Relaxed surfaces of Zn5P2O10 (I-42d)

Miller indices refer to the conventional cell with roughly a = 4.6 Å, c = 39.8 Å. A slab's termination, or an adsorbate's site, needn't be the most stable one. Unless it was free, the lattice is the bulk crystal's, which may come from another functional.

A (105) slab (60 O, 12 P and 30 Zn atoms), relaxed in r2SCAN+rVV10 with the first 39 atoms held:
102
Lattice="4.633 0 0 -2.3165 22.9528 0 0 0 26.1077" pbc="T T F"
O 3.255 5.347 10.97
O 0.988 9.969 10.999
Zn 0 13.121 11.138
Zn 0 3.987 11.166
Zn 2.316 8.554 11.152
O 3.475 2.479 11.728
O 1.471 6.895 11.721
O -0.855 11.498 11.785
O 0.855 16.281 11.898
O -1.471 20.933 11.877
Zn 0 0.919 12.056
P 0 10.2 12.114
P 2.316 5.739 12.19
Zn 2.316 15.02 12.248
O 1.378 4.484 12.447
O 3.645 9.115 12.46
O 1.247 13.416 12.652
O -0.988 17.716 12.844
O 1.378 22.347 12.857
Zn 2.316 11.811 13.056
P 2.316 21.092 13.114
Zn 2.316 2.959 13.248
P 0 16.631 13.19
O 3.162 5.898 13.427
O 0.855 10.55 13.406
O -0.855 15.333 13.519
O 1.158 1.399 13.576
O 1.471 19.936 13.582
Zn 0 22.844 14.138
Zn 0 13.71 14.166
Zn 2.316 18.277 14.152
O 0.988 16.862 14.305
O -1.378 21.484 14.334
O 3.386 12.247 14.652
O 3.255 3.009 14.97
O 0.988 7.631 14.999
Zn 0 10.783 15.138
Zn 0 1.649 15.166
Zn 2.316 6.216 15.152
O 3.476 7.641 7.029
O 0.987 12.098 7.109
Zn -0.056 6.226 7.52
O 3.799 4.555 7.807
O 1.536 9.055 7.751
Zn 2.174 10.802 7.83
O -0.811 13.742 7.813
O 0.951 18.636 7.761
O 0.932 1.166 7.868
Zn 0.138 2.987 8.065
P 2.477 7.931 8.152
P 0.014 12.521 8.201
O 1.605 6.601 8.337
Zn 2.229 17.484 8.54
O -0.892 11.376 8.68
O -0.801 20.138 8.807
P 0.07 0.573 8.989
O 3.556 1.631 9.018
Zn 2.397 14.2 8.98
O 1.488 15.829 8.965
P 0.153 18.998 9.025
O 1.856 22.127 8.962
Zn 2.462 5.011 9.138
O -0.733 17.716 9.406
O 3.183 8.156 9.483
O 0.945 12.88 9.454
O 1.19 3.648 9.658
Zn -0.018 16.019 10.096
Zn 2.463 20.64 10.063
O 1.155 19.185 10.177
Zn 2.235 2.123 10.254
O 0.892 0.716 10.36
O -1.208 14.566 10.712
O 3.488 0.182 15.7
O -0.812 9.199 15.867
O -1.541 18.487 15.928
O 0.772 13.864 15.981
P 0.024 7.873 16.122
Zn -2.155 21.791 16.149
Zn 2.318 12.683 16.205
P 2.457 3.278 16.321
O 1.955 4.702 16.295
O 1.265 2.274 16.377
O 3.64 6.849 16.539
O -1.264 15.126 16.64
O 1.265 11.081 16.697
O 1.585 20.208 16.979
Zn 2.317 9.482 17.135
P -0.157 14.245 17.193
P 2.437 18.894 17.235
Zn 2.461 0.879 17.267
O 0.911 8.157 17.439
Zn 1.967 16.11 17.419
O 3.296 2.744 17.485
O -0.891 22.288 17.555
O -0.894 12.933 17.676
O 1.466 17.822 17.766
Zn -0.073 20.642 17.785
Zn -0.116 11.192 18.029
O 0.73 14.828 18.261
O -1.169 19.22 18.32
O 3.382 9.896 18.754
Zn -0.32 8.283 18.919

A (100) slab (100 O, 20 P and 50 Zn atoms), relaxed in r2SCAN+rVV10:
170
Lattice="4.633 0 0 0 39.6322 0 0 0 25.5225" pbc="T T F"
O 2.985 6.652 6.982
O 3.547 35.232 7.05
O 1.234 8.494 7.136
O 0.994 24.622 7.156
O 1.575 1.887 7.302
O 4.22 3.487 7.322
O 1.154 16.722 7.256
O 1.205 32.674 7.258
O 4.096 18.624 7.538
O 2.956 30.862 7.544
Zn 4.181 5.457 7.828
P 1.992 7.431 7.849
Zn 4.516 33.886 7.853
P 0.397 2.373 8.069
Zn 2.526 15.691 8.128
Zn 4.546 13.961 8.209
P 0.365 17.608 8.22
P 2.06 31.887 8.237
Zn 2.259 35.722 8.193
Zn 2.187 23.859 8.265
Zn 0.165 25.739 8.299
Zn 2.724 3.139 8.587
O 1.062 6.352 8.55
O 3.983 1.409 8.68
Zn 2.85 19.216 8.857
Zn 4.223 30.396 8.86
O 3.066 32.84 9.023
O 2.74 7.952 9.149
O 3.979 16.697 9.073
O 1.384 14.62 9.324
O 1.297 18.248 9.261
O 1.19 31.209 9.321
O 0.954 34.904 9.326
O 1.007 3.064 9.37
O 1.14 10.912 9.371
O 3.867 12.555 9.36
O 3.455 24.777 9.398
O 3.312 4.818 9.523
O 3.256 20.935 9.496
O 3.727 28.654 9.514
O 3.032 37.007 9.5
O 1.124 38.628 9.484
O 1.422 22.596 9.671
O 0.894 26.949 9.653
Zn 4.516 0.3 10.244
Zn 2.304 9.525 10.15
P 0.083 11.527 10.244
Zn 2.275 6.261 10.316
Zn 2.385 13.296 10.418
Zn 2.263 33.903 10.448
Zn 4.544 36.146 10.41
P 2.164 37.993 10.377
Zn 0.069 15.569 10.522
P 2.36 21.645 10.499
Zn 0.013 23.665 10.511
Zn 2.288 25.899 10.537
P 4.594 27.917 10.504
Zn 0.011 4.086 10.668
O 3.699 10.687 10.952
O 3.12 38.893 11.115
O 0.866 12.433 11.308
O 1.544 20.767 11.412
O 3.276 22.579 11.392
O 3.674 26.954 11.373
O 1.366 37.077 11.405
O 0.804 28.713 11.459
O 1.171 5.251 11.62
O 3.431 14.518 11.619
O 3.506 34.943 11.609
O 0.761 1.212 11.711
O 1.148 24.772 11.711
O 1.433 8.959 11.799
O 3.219 7.272 11.85
O 0.89 16.72 11.867
O 3.678 18.471 11.893
O 3.273 31.043 11.898
O 1.436 32.792 11.854
O 3.652 2.948 11.97
P 0 1.984 12.761
Zn 2.316 4.142 12.761
Zn 0 6.341 12.761
P 2.316 8.187 12.761
Zn 0 13.377 12.761
Zn 2.316 15.662 12.761
P 0 17.674 12.761
Zn 2.316 19.588 12.761
Zn 2.316 23.611 12.761
Zn 0 25.974 12.761
Zn 0 29.967 12.761
P 2.316 31.853 12.761
Zn 0 33.829 12.761
Zn 2.316 36.043 12.761
O 0.981 2.948 13.552
O 0.955 18.471 13.63
O 1.36 31.043 13.624
O 1.414 7.272 13.672
O 3.2 8.959 13.723
O 3.743 16.72 13.655
O 3.197 32.792 13.669
O 3.872 1.212 13.811
O 3.485 24.772 13.812
O 3.462 5.251 13.902
O 1.201 14.518 13.903
O 1.127 34.943 13.913
O 3.089 20.767 14.11
O 1.357 22.579 14.131
O 0.959 26.954 14.149
O 3.829 28.713 14.064
O 3.267 37.077 14.118
O 3.767 12.433 14.215
O 1.513 38.893 14.408
O 0.934 10.687 14.57
Zn 4.622 4.086 14.855
Zn 4.564 15.569 15
P 2.273 21.645 15.023
Zn 4.62 23.665 15.011
Zn 2.345 25.899 14.985
P 0.039 27.917 15.019
Zn 2.248 13.296 15.105
Zn 2.37 33.903 15.074
Zn 0.089 36.146 15.113
P 2.469 37.993 15.146
Zn 2.358 6.261 15.207
Zn 0.117 0.3 15.279
P 4.55 11.527 15.278
Zn 2.329 9.525 15.372
O 3.211 22.596 15.851
O 3.739 26.949 15.869
O 1.321 4.818 15.999
O 1.377 20.935 16.026
O 0.906 28.654 16.008
O 1.601 37.007 16.022
O 3.509 38.628 16.039
O 1.178 24.777 16.125
O 3.626 3.064 16.152
O 3.492 10.912 16.152
O 0.766 12.555 16.162
O 3.249 14.62 16.198
O 3.443 31.209 16.201
O 3.679 34.904 16.197
O 3.336 18.248 16.262
O 1.893 7.952 16.374
O 0.654 16.697 16.449
O 1.567 32.84 16.5
Zn 1.783 19.216 16.665
Zn 0.41 30.396 16.662
O 0.65 1.409 16.842
Zn 1.909 3.139 16.936
O 3.571 6.352 16.972
Zn 4.468 25.739 17.223
Zn 0.087 13.961 17.314
P 4.268 17.608 17.302
Zn 2.446 23.859 17.257
P 2.573 31.887 17.286
Zn 2.374 35.722 17.33
Zn 2.107 15.691 17.394
P 4.236 2.373 17.453
Zn 0.452 5.457 17.694
P 2.641 7.431 17.674
Zn 0.117 33.886 17.67
O 0.537 18.624 17.985
O 1.677 30.862 17.979
O 3.058 1.887 18.221
O 0.413 3.487 18.2
O 3.479 16.722 18.266
O 3.428 32.674 18.264
O 3.399 8.494 18.387
O 3.639 24.622 18.366
O 1.648 6.652 18.541
O 1.086 35.232 18.472

A (105) slab (60 O, 12 P and 30 Zn atoms), relaxed in r2SCAN+rVV10 with the first 36 atoms held:
102
Lattice="4.633 0 0 -2.3165 22.9528 0 0 0 25.6217" pbc="T T F"
O -1.378 14.47 10.652
O 3.386 5.233 10.97
O 0.988 0.618 11.317
O 0.939 18.948 11.288
Zn 0 3.769 11.456
Zn 2.316 17.589 11.484
Zn 0 22.155 11.47
O 1.158 16.08 12.046
O -0.846 20.496 12.039
O 3.778 2.146 12.103
O 0.855 6.929 12.216
O 3.162 11.581 12.195
P 0 0.849 12.432
Zn 2.316 14.52 12.374
P 0 19.34 12.507
Zn 2.316 5.668 12.566
O -0.939 18.085 12.765
O 1.329 22.717 12.778
O 1.247 4.064 12.97
O 3.645 8.364 13.162
O 1.378 12.996 13.175
Zn 2.316 2.459 13.373
P 2.316 11.741 13.432
P 0 7.279 13.507
Zn 0 16.56 13.566
O 0.855 1.198 13.724
O 0.846 19.5 13.745
O 3.778 5.982 13.837
O 1.471 10.584 13.9
O -1.158 15 13.894
Zn 0 4.359 14.484
Zn 2.316 8.925 14.47
Zn 0 13.492 14.456
O 0.988 7.51 14.622
O 3.255 12.133 14.652
O 3.386 2.895 14.97
O 3.125 7.027 6.979
O 1.06 2.805 7.431
O 1.242 21.32 7.384
Zn 0.059 6.495 7.623
Zn 2.322 19.862 7.824
Zn 2.244 1.476 8.087
O 3.89 4.413 8.126
O 0.862 9.2 8.15
O 1.515 18.212 8.062
O -0.734 22.702 8.065
O -1.347 14.81 8.153
Zn 2.405 8.146 8.274
Zn 2.497 16.634 8.325
P 0.082 3.181 8.533
P 0.213 21.584 8.48
O -0.654 20.262 8.659
O 3.791 2.046 8.977
O 1.252 6.43 9.064
O -0.871 10.753 9.081
Zn 2.399 4.945 9.25
O 1.888 12.859 9.335
P 2.426 14.25 9.294
O 1.283 15.324 9.296
P 0.086 9.63 9.407
Zn 0.19 18.619 9.401
O 0.985 3.531 9.795
O 3.763 8.394 9.802
O 0.895 21.837 9.826
O -1.125 17.34 9.958
Zn 2.419 11.26 10.348
Zn -0.05 6.81 10.469
Zn -0.038 15.822 10.51
O 1.034 9.911 10.57
Zn -0.188 22.825 15.152
O 0.867 16.683 15.324
Zn 2.217 15.236 15.355
Zn -0.065 1.538 15.462
Zn 0.236 19.495 15.583
O -1.041 21.233 15.746
O 1.597 22.693 15.82
O 1.19 13.715 16.012
O 3.229 9.016 16.179
O 1.607 1.43 16.432
O 0.64 4.362 16.425
Zn 2.275 3.253 16.49
Zn 2.446 12.298 16.463
O -1.119 15.734 16.641
P 2.344 21.537 16.64
P 0.046 16.76 16.699
O -0.458 18.189 16.766
O 1.491 20.336 16.803
O 1.654 10.591 17.311
P 2.558 9.295 17.508
O 3.08 4.751 17.555
Zn 0.091 14.32 17.56
P -0.084 4.307 17.828
O -0.857 12.718 17.832
O 0.891 16.169 17.824
Zn 1.986 6.345 17.974
O 1.659 8.124 17.972
O -1.904 22.196 17.984
Zn 0.574 1.091 18.054
Zn -0.023 11.082 18.06
O -0.16 2.838 18.307
O 3.571 9.608 18.609
O 0.601 5.249 18.779

A (1 1 10) slab (100 O, 20 P and 50 Zn atoms), relaxed in r2SCAN+rVV10 with the first 68 atoms held:
170
Lattice="6.552 0 0 0 25.7096 0 0 0 26.2576" pbc="T T F"
O 5.014 4.173 11.707
O 4.973 9.365 11.712
O 6.452 17.028 11.707
O 6.493 22.22 11.712
O 0.062 11.827 12.02
O 4.852 24.681 12.02
O 2.907 1.627 12.094
O 2.935 6.827 12.089
O 3.214 11.747 12.116
O 2.007 14.481 12.094
O 1.979 19.682 12.089
O 1.7 24.602 12.116
O 0.369 1.551 12.185
O 1.538 3.738 12.233
O 0.341 6.7 12.244
O 4.545 14.406 12.185
O 3.376 16.593 12.233
O 4.573 19.554 12.244
O 1.579 8.894 12.282
O 3.335 21.749 12.282
Zn 3.276 9.832 12.578
Zn 1.638 22.687 12.578
P 1.638 2.324 12.747
Zn 0 4.838 12.699
P 1.638 7.351 12.652
Zn 0 9.958 12.682
Zn 4.914 12.572 12.717
P 3.276 15.179 12.747
Zn 4.914 17.692 12.699
P 3.276 20.206 12.652
Zn 4.914 22.813 12.682
Zn 0 25.427 12.717
Zn 1.638 12.697 12.821
Zn 3.276 25.552 12.821
O 1.738 2.086 14.232
O 1.697 7.278 14.237
O 3.176 14.94 14.232
O 3.217 20.133 14.237
O 3.338 9.739 14.545
O 1.576 22.594 14.545
O 6.211 4.74 14.614
O 6.49 9.66 14.641
O 5.283 12.394 14.619
O 5.255 17.595 14.614
O 4.976 22.515 14.641
O 6.183 25.249 14.619
O 1.269 12.319 14.71
O 3.645 25.174 14.71
O 4.814 1.651 14.758
O 3.617 4.612 14.769
O 4.855 6.807 14.807
O 0.1 14.505 14.758
O 1.297 17.467 14.769
O 0.059 19.662 14.807
Zn 0 7.745 15.103
Zn 4.914 20.6 15.103
Zn 3.276 2.75 15.225
P 4.914 5.264 15.177
Zn 3.276 7.871 15.207
Zn 1.638 10.485 15.242
Zn 1.638 15.605 15.225
P 0 18.119 15.177
Zn 1.638 20.726 15.207
Zn 3.276 23.339 15.242
P 4.914 0.237 15.272
Zn 4.914 10.61 15.346
P 0 13.092 15.272
Zn 0 23.465 15.346
O 5.095 3.005 6.934
O 6.371 15.86 6.934
O 1.13 10.494 6.981
O 3.784 23.349 6.981
O 3.099 5.645 7.092
O 0.576 5.651 7.061
O 1.837 7.787 7.086
O 1.815 18.5 7.092
O 4.338 18.505 7.061
O 3.077 20.642 7.086
O 3.801 0.15 7.231
O 1.757 2.833 7.219
O 1.113 13.005 7.231
O 3.157 15.688 7.219
Zn 3.414 3.824 7.357
Zn 0.144 3.888 7.43
O 3.281 11.958 7.407
Zn 1.501 16.679 7.357
Zn 4.77 16.743 7.43
O 1.633 24.813 7.407
Zn 1.766 1.045 7.507
Zn 3.148 13.899 7.507
P 1.831 6.342 7.604
P 1.786 11.669 7.633
P 3.083 19.197 7.604
P 3.128 24.524 7.633
Zn 4.993 1.46 7.861
Zn 6.473 14.315 7.861
Zn 0.794 8.936 8.057
Zn 4.12 21.791 8.057
O 1.783 6.359 9.149
O 3.131 19.213 9.149
O 1.622 11.449 9.219
O 3.292 24.303 9.219
O 1.681 1.068 9.58
O 3.756 3.718 9.571
O 6.289 3.802 9.564
O 6.28 8.968 9.606
O 3.233 13.923 9.58
O 1.158 16.572 9.571
O 5.177 16.657 9.564
O 5.186 21.823 9.606
O 5.06 1.037 9.741
O 3.674 8.781 9.686
O 6.406 13.892 9.741
O 1.24 21.636 9.686
O 4.953 5.913 9.832
O 4.864 10.997 9.782
O 6.513 18.768 9.832
O 0.05 23.852 9.782
Zn 3.324 6.856 10.105
P 4.945 9.458 10.114
Zn 6.521 12.004 10.057
Zn 3.264 12.073 10.113
Zn 1.59 19.711 10.105
P 6.521 22.313 10.114
Zn 1.65 24.928 10.113
Zn 4.945 24.859 10.057
Zn 3.309 1.975 10.188
Zn 0.141 2.056 10.236
P 5.002 4.449 10.193
Zn 1.605 14.83 10.188
Zn 4.773 14.911 10.236
P 6.464 17.304 10.193
O 5.082 0.014 16.775
O 4.991 5.179 16.762
O 6.384 12.869 16.775
O 6.475 18.034 16.762
O 2.931 3.194 17.092
O 3.092 7.241 17.126
O 2.066 10.328 17.142
O 1.983 16.049 17.092
O 1.822 20.095 17.126
O 2.848 23.183 17.142
Zn 3.051 5.238 17.211
O 4.63 10.008 17.16
Zn 1.863 18.093 17.211
O 0.284 22.863 17.16
O 0.054 7.587 17.316
O 4.86 20.441 17.316
Zn 0.101 5.635 17.53
Zn 4.813 18.49 17.53
O 0.577 2.338 17.557
O 4.337 15.193 17.557
Zn 0.171 0.526 17.662
Zn 4.764 8.089 17.696
Zn 4.743 13.381 17.662
Zn 0.15 20.943 17.696
Zn 1.713 8.435 17.903
Zn 3.201 21.29 17.903
P 3.38 10.519 17.989
P 1.534 23.374 17.989
P 1.807 3.024 18.188
P 3.107 15.879 18.188
O 1.455 4.652 18.277
O 3.636 11.963 18.35
O 3.459 17.507 18.277
O 1.278 24.818 18.35
O 3.203 9.418 19.056
O 1.711 22.273 19.056
O 2.263 2.53 19.487
O 2.651 15.385 19.487

A (107) slab (60 O, 12 P and 30 Zn atoms), relaxed in r2SCAN+rVV10 with the first 36 atoms held:
102
Lattice="4.633 0 0 -2.3165 25.605 0 0 0 24.5853" pbc="T T F"
O 0.846 15.624 10.444
O 0.855 0.513 10.556
Zn 0 24.818 10.705
O -1.07 23.17 10.853
Zn 0 21.522 11.001
O -1.461 20.222 11.15
O 3.162 5.111 11.262
Zn 2.316 11.156 11.498
O 0.939 12.53 11.517
O 3.645 1.783 11.714
O 1.158 9.578 11.818
P 0 0.657 11.886
Zn 2.316 7.986 11.897
O 1.461 24.929 12.009
Zn 0 15.669 12.197
O -1.329 17.09 12.268
Zn 2.316 23.225 12.394
P 2.316 5.076 12.509
O 1.378 6.356 12.451
O -0.846 13.941 12.501
O 1.07 21.703 12.646
O 1.471 3.86 12.79
O -0.939 11.446 12.84
P 0 12.726 12.783
Zn 2.316 20.182 12.897
O 0.988 0.711 13.024
Zn 2.316 2.133 13.094
O 1.461 18.477 13.283
Zn 0 9.815 13.394
P 2.316 17.145 13.405
O 3.475 8.223 13.474
O 1.329 16.019 13.577
O 3.255 5.272 13.775
Zn 0 6.646 13.793
O 0.846 12.69 14.03
O -1.461 23.184 14.141
O 0.968 3.422 6.813
Zn 2.248 2.158 7.393
O 1.505 0.435 7.501
Zn -0.187 24.322 7.714
O 3.283 8.842 7.818
O -0.948 22.692 7.798
O 1.182 15.361 7.96
P 0.181 3.606 8.119
O 3.87 4.776 8.088
O 1.499 12.203 8.244
Zn 2.287 13.882 8.221
O 3.907 2.287 8.304
Zn 2.473 10.602 8.264
O 1.874 6.71 8.589
Zn 0.019 0.545 8.72
O -1.513 19.672 8.73
P 2.407 8.081 8.823
O -0.8 16.643 8.796
O 1.27 9.141 9.021
O -0.694 14.151 9.119
P 0.162 15.493 9.088
Zn 2.413 23.057 9.082
O 1.203 24.582 9.119
Zn -0.234 18.343 9.215
O 1.171 3.593 9.297
Zn 2.488 5.022 9.392
Zn 0.163 12.417 9.611
O 1.444 21.351 9.683
P 2.219 20.025 9.885
O 3.512 11.04 9.971
O 3.221 8.026 10.213
Zn -0.078 9.42 10.277
O 1.204 18.951 10.277
Zn 0.013 21.911 14.233
O -1.061 20.258 14.465
Zn -0.023 18.602 14.605
O -1.474 17.257 14.758
O 3.08 2.175 14.897
Zn 2.269 8.383 14.981
O 1.191 24.392 15.059
O 0.907 9.848 15.162
O 1.167 6.833 15.348
P 2.252 23.37 15.414
Zn 2.395 5.345 15.561
O 1.468 22.019 15.674
Zn 0.568 12.448 15.847
Zn 2.184 20.224 15.802
Zn -0.278 25.157 15.938
P 2.37 2.332 16.226
O 1.505 3.668 16.169
O 3.497 8.912 16.339
O -0.208 14.389 16.295
O 1.038 18.815 16.276
Zn 1.995 17.25 16.354
O 1.413 1.168 16.529
P 0.154 9.716 16.568
O -1.458 23.705 16.559
O 2.248 13.125 16.704
P 3.011 14.379 16.715
Zn -0.153 3.941 17.03
O 3.68 5.624 17.004
Zn 0.068 7.164 16.986
O -0.081 11.154 17.025
O 2.387 15.637 17.235
O 3.355 2.493 17.388
O 0.945 8.832 17.53

A (001) slab (80 O, 16 P and 40 Zn atoms), relaxed in r2SCAN+rVV10 with the first 76 atoms held:
136
Lattice="6.552 0 0 0 13.1041 0 0 0 33.7561" pbc="T T F"
O 3.214 1.576 11.924
O 0.062 1.7 11.924
O 6.49 4.852 11.924
O 3.338 4.976 11.924
O 3.214 8.128 11.924
O 0.062 8.252 11.924
O 6.49 11.404 11.924
O 3.338 11.528 11.924
Zn 0 0 12.942
Zn 3.276 3.276 12.942
Zn 0 6.552 12.942
Zn 3.276 9.828 12.942
Zn 3.276 0 13.106
Zn 0 3.276 13.106
Zn 3.276 6.552 13.106
Zn 0 9.828 13.106
O 4.973 0.369 14.017
O 4.855 2.907 14.017
O 1.697 3.645 14.017
O 1.579 6.183 14.017
O 4.973 6.921 14.017
O 4.855 9.459 14.017
O 1.697 10.197 14.017
O 1.579 12.735 14.017
P 4.914 1.638 14.971
P 1.638 4.914 14.971
P 4.914 8.19 14.971
P 1.638 11.466 14.971
O 3.617 1.538 15.733
O 6.211 1.738 15.733
O 0.341 4.814 15.733
O 2.935 5.014 15.733
O 3.617 8.09 15.733
O 6.211 8.29 15.733
O 0.341 11.366 15.733
O 2.935 11.566 15.733
Zn 3.276 0 16.878
Zn 0 3.276 16.878
Zn 3.276 6.552 16.878
Zn 0 9.828 16.878
O 1.738 0.341 18.023
O 1.538 2.935 18.023
O 5.014 3.617 18.023
O 4.814 6.211 18.023
O 1.738 6.893 18.023
O 1.538 9.487 18.023
O 5.014 10.169 18.023
O 4.814 12.763 18.023
P 1.638 1.638 18.785
P 4.914 4.914 18.785
P 1.638 8.19 18.785
P 4.914 11.466 18.785
O 0.369 1.579 19.739
O 2.907 1.697 19.739
O 3.645 4.855 19.739
O 6.183 4.973 19.739
O 0.369 8.131 19.739
O 2.907 8.249 19.739
O 3.645 11.407 19.739
O 6.183 11.525 19.739
Zn 3.276 0 20.651
Zn 0 3.276 20.651
Zn 3.276 6.552 20.651
Zn 0 9.828 20.651
Zn 0 0 20.814
Zn 3.276 3.276 20.814
Zn 0 6.552 20.814
Zn 3.276 9.828 20.814
O 4.852 0.062 21.832
O 4.976 3.214 21.832
O 1.576 3.338 21.832
O 1.7 6.49 21.832
O 4.852 6.614 21.832
O 4.976 9.766 21.832
O 1.576 9.89 21.832
O 1.7 13.042 21.832
O 3.401 3.899 7.675
Zn 4.991 4.737 7.716
O 6.468 5.738 7.745
O 3.401 10.448 7.674
Zn 4.99 11.285 7.717
O 6.468 12.287 7.747
O 0.025 1.665 8.554
O 0.025 8.218 8.556
O 3.21 1.521 8.744
O 3.21 8.071 8.746
P 6.538 0.226 8.896
P 3.267 2.99 8.923
P 6.538 6.779 8.896
P 3.267 9.541 8.923
O 4.58 3.336 9.782
O 2.026 3.418 9.778
O 1.22 6.428 9.8
O 5.247 6.492 9.791
O 4.58 9.888 9.781
O 2.026 9.97 9.778
O 1.221 12.981 9.801
O 5.246 13.044 9.791
Zn 1.647 1.628 10.653
Zn 1.647 8.179 10.654
Zn 4.91 1.626 10.824
Zn 4.91 8.178 10.823
Zn 1.638 4.92 10.92
Zn 4.913 4.917 10.85
Zn 1.638 11.472 10.92
Zn 4.912 11.469 10.85
Zn 1.82 8.16 22.824
Zn 1.529 1.679 22.852
Zn 4.908 11.47 22.86
Zn 4.922 1.664 22.974
Zn 4.868 4.91 22.986
Zn 4.971 8.173 22.952
Zn 1.648 11.467 22.99
Zn 1.554 4.931 23.242
O 6.526 1.131 23.942
O 3.211 1.622 23.91
O 0.126 8.166 23.888
O 3.37 8.723 23.9
O 6.518 11.694 24.029
O 3.316 11.242 24.079
O 6.217 5.675 24.163
O 4.115 3.934 24.459
O 1.652 3.48 24.576
O 1.903 6.502 24.592
P 0.438 6.83 24.828
P 3.043 2.952 24.904
P 6.529 13.021 24.948
P 3.321 9.885 24.955
Zn 3.266 0.384 25.674
Zn 0.004 9.335 25.682
O 1.987 9.834 25.679
O 4.629 9.859 25.731
O 1.302 13.007 25.687
O 5.217 13.035 25.71
O 3.227 2.292 26.249
O 0.009 7.369 26.169
